Relaxed point defects in MoSi2 (I4/mmm)

Each is one defect in a periodic cell, named by the atoms that it adds and removes. Nearby atoms may have rearranged, and its site needn't be the most stable one. Unless it was free, the lattice is the bulk crystal's, which may come from another functional.

One Mo vacancy (Mo19Si40), relaxed in r2SCAN:
59
Lattice="3.2017 9.6051 0 9.6051 -3.2017 0 -6.4034 -3.2017 -7.8185" pbc="T T T"
Si 1.639 -4.845 -6.564
Si -4.845 -1.639 -6.564
Si 4.845 1.639 -6.564
Si -1.639 4.845 -6.564
Si -1.604 -1.592 -6.53
Si 1.592 -1.604 -6.53
Si 4.803 -1.601 -6.524
Si -1.592 1.604 -6.53
Si 1.604 1.592 -6.53
Si 1.601 4.803 -6.524
Si 0.011 -3.22 -5.204
Si 3.197 -3.2 -5.199
Si -3.22 -0.011 -5.204
Si 0 0 -5.192
Si 3.22 0.011 -5.204
Si 6.408 -0.002 -5.199
Si -0.011 3.22 -5.204
Si 3.2 3.197 -5.199
Si 6.403 3.202 -5.185
Si 0.002 6.408 -5.199
Mo -1.596 -1.598 -3.904
Mo 1.598 -1.596 -3.904
Mo 4.803 -1.601 -3.909
Mo -1.598 1.596 -3.904
Mo 1.596 1.598 -3.904
Mo 4.807 1.604 -3.914
Mo 8.002 1.606 -3.914
Mo 1.601 4.803 -3.909
Mo 4.805 4.798 -3.914
Mo 7.999 4.8 -3.914
Si 6.402 -3.206 -2.619
Si 0 0 -2.633
Si 3.203 0.004 -2.619
Si 6.414 -0.019 -2.614
Si -0.004 3.203 -2.619
Si 3.183 3.191 -2.614
Si 6.403 3.202 -2.626
Si 9.624 3.213 -2.614
Si 3.206 6.402 -2.619
Si 6.392 6.422 -2.614
Si 4.803 -1.601 -1.294
Si 8.042 -1.643 -1.255
Si 1.559 1.563 -1.255
Si 4.799 1.609 -1.289
Si 7.996 1.598 -1.289
Si 1.601 4.803 -1.294
Si 4.811 4.806 -1.289
Si 8.007 4.794 -1.289
Si 11.248 4.841 -1.255
Si 4.764 8.046 -1.255
Mo 3.193 0.003 0
Mo 6.382 0.003 0
Mo 9.602 -0.009 0
Mo 3.205 3.223 0
Mo 6.403 3.202 0
Mo 9.602 3.181 0
Mo 3.204 6.412 0
Mo 6.425 6.4 0
Mo 9.614 6.401 0

One Si vacancy (Mo20Si39), relaxed in r2SCAN:
59
Lattice="3.2017 9.6051 0 9.6051 -3.2017 0 -6.4034 -3.2017 -7.8185" pbc="T T T"
Mo 0.008 -3.21 -7.812
Mo -3.21 -0.008 -7.812
Mo 3.21 0.008 -7.812
Mo -0.008 3.21 -7.812
Si 1.695 -4.896 -6.489
Si -4.896 -1.695 -6.489
Si -1.615 -1.612 -6.529
Si 1.612 -1.615 -6.529
Si 4.803 -1.601 -6.52
Si -1.612 1.615 -6.529
Si 1.615 1.612 -6.529
Si 4.896 1.695 -6.489
Si 1.601 4.803 -6.52
Si -1.695 4.896 -6.489
Si 3.206 -3.261 -5.197
Si 0.002 -3.207 -5.215
Si -3.207 -0.002 -5.215
Si 0 0 -5.215
Si 3.207 0.002 -5.215
Si 6.399 0.06 -5.197
Si -0.002 3.207 -5.215
Si 3.261 3.206 -5.197
Si -0.06 6.399 -5.197
Mo -1.594 -1.606 -3.92
Mo 1.606 -1.594 -3.92
Mo 4.803 -1.601 -3.911
Mo -1.606 1.594 -3.92
Mo 1.594 1.606 -3.92
Mo 4.762 1.561 -3.882
Mo 8.044 1.561 -3.882
Mo 1.601 4.803 -3.911
Mo 4.763 4.843 -3.882
Mo 8.044 4.842 -3.882
Si 6.403 3.202 -2.733
Si 6.394 -3.212 -2.623
Si 0 0 -2.625
Si 3.212 0.011 -2.623
Si 6.405 0.005 -2.62
Si -0.011 3.212 -2.623
Si 3.206 3.2 -2.62
Si 9.6 3.203 -2.62
Si 3.212 6.394 -2.623
Si 6.402 6.399 -2.62
Si 4.803 -1.601 -1.292
Si 8 -1.598 -1.294
Si 1.604 1.605 -1.294
Si 4.818 1.607 -1.3
Si 7.998 1.616 -1.3
Si 1.601 4.803 -1.292
Si 4.809 4.787 -1.3
Si 7.989 4.796 -1.3
Si 11.203 4.799 -1.294
Si 4.806 8.001 -1.294
Mo 0 0 -0.088
Mo 3.209 -0.003 -0.007
Mo 9.608 0.007 -0.007
Mo 6.403 3.202 -0.015
Mo 3.199 6.396 -0.007
Mo 9.598 6.406 -0.007

P in place of one Mo atom (Mo19PSi40), relaxed in r2SCAN:
60
Lattice="3.2017 9.6051 0 9.6051 -3.2017 0 -6.4034 -3.2017 -7.8185" pbc="T T T"
Si 1.551 -4.756 -6.514
Si -4.756 -1.551 -6.514
Si -1.606 -1.585 -6.521
Si 1.585 -1.606 -6.521
Si 4.803 -1.601 -6.522
Si -1.585 1.606 -6.521
Si 1.606 1.585 -6.521
Si 4.756 1.551 -6.514
Si -1.551 4.756 -6.514
Si 1.601 4.803 -6.522
Si -0.01 -3.2 -5.193
Si 3.2 -3.198 -5.203
Si -3.2 0.01 -5.193
Si 0 0 -5.192
Si 3.2 -0.01 -5.193
Si 6.405 -0.003 -5.203
Si 0.01 3.2 -5.193
Si 3.198 3.2 -5.203
Si 6.403 3.202 -5.171
Si 0.003 6.405 -5.203
Mo -1.607 -1.603 -3.903
Mo 1.603 -1.607 -3.903
Mo 4.803 -1.601 -3.909
Mo -1.603 1.607 -3.903
Mo 1.607 1.603 -3.903
Mo 4.796 1.598 -3.915
Mo 8.007 1.595 -3.915
Mo 1.601 4.803 -3.909
Mo 4.8 4.809 -3.915
Mo 8.01 4.805 -3.915
Si 6.4 -3.203 -2.615
Si 0 0 -2.647
Si 3.205 0.001 -2.615
Si 6.394 0.002 -2.626
Si -0.001 3.205 -2.615
Si 3.203 3.211 -2.626
Si 6.403 3.202 -2.626
Si 9.603 3.192 -2.626
Si 3.203 6.4 -2.615
Si 6.413 6.402 -2.626
Si 4.803 -1.601 -1.297
Si 7.955 -1.555 -1.304
Si 4.798 1.616 -1.297
Si 7.989 1.596 -1.297
Si 1.647 1.65 -1.304
Si 1.601 4.803 -1.297
Si 4.818 4.807 -1.297
Si 8.009 4.787 -1.297
Si 11.16 4.753 -1.304
Si 4.852 7.958 -1.304
P 0 0 0
Mo 3.189 0.001 0
Mo 6.368 0.008 0
Mo 9.604 -0.013 0
Mo 3.209 3.238 0
Mo 6.403 3.202 0
Mo 9.597 3.166 0
Mo 3.203 6.416 0
Mo 6.439 6.396 0
Mo 9.618 6.402 0

P in place of one Si atom (Mo20PSi39), relaxed in r2SCAN:
60
Lattice="3.2017 9.6051 0 9.6051 -3.2017 0 -6.4034 -3.2017 -7.8185" pbc="T T T"
Mo -3.204 -3.2 -7.817
Mo 3.2 -3.204 -7.817
Mo 0 0 -7.812
Mo -3.2 3.204 -7.817
Mo 3.204 3.2 -7.817
Mo 6.403 3.202 -7.795
Si 1.583 -4.785 -6.539
Si -4.785 -1.583 -6.539
Si -1.599 -1.599 -6.531
Si 1.599 -1.599 -6.531
Si 4.803 -1.601 -6.534
Si -1.599 1.599 -6.531
Si 1.599 1.599 -6.531
Si 4.785 1.583 -6.539
Si -1.583 4.785 -6.539
Si 1.601 4.803 -6.534
Si 0 -3.201 -5.195
Si 3.201 -3.186 -5.2
Si -3.201 0 -5.195
Si 0 0 -5.194
Si 3.201 0 -5.195
Si 6.404 -0.016 -5.2
Si 0 3.201 -5.195
Si 3.186 3.201 -5.2
P 6.403 3.202 -5.163
Si 0.016 6.404 -5.2
Mo -1.603 -1.599 -3.907
Mo 1.599 -1.603 -3.907
Mo 4.803 -1.601 -3.908
Mo -1.599 1.603 -3.907
Mo 1.603 1.599 -3.907
Mo 4.822 1.619 -3.927
Mo 7.986 1.621 -3.927
Mo 1.601 4.803 -3.908
Mo 4.821 4.783 -3.927
Mo 7.984 4.784 -3.927
Si 6.405 -3.2 -2.621
Si 0 0 -2.613
Si 3.2 -0.001 -2.621
Si 6.404 0.001 -2.624
Si 0.001 3.2 -2.621
Si 3.202 3.201 -2.624
Si 6.403 3.202 -2.576
Si 9.605 3.202 -2.624
Si 3.2 6.405 -2.621
Si 6.403 6.403 -2.624
Si 4.803 -1.601 -1.29
Si 8.006 -1.604 -1.286
Si 1.598 1.599 -1.286
Si 4.799 1.6 -1.288
Si 8.005 1.597 -1.288
Si 1.601 4.803 -1.29
Si 4.802 4.806 -1.288
Si 8.008 4.803 -1.288
Si 11.209 4.805 -1.286
Si 4.8 8.007 -1.286
Mo 6.401 0.002 -0.004
Mo 3.203 3.205 -0.004
Mo 9.604 3.199 -0.004
Mo 6.406 6.402 -0.004
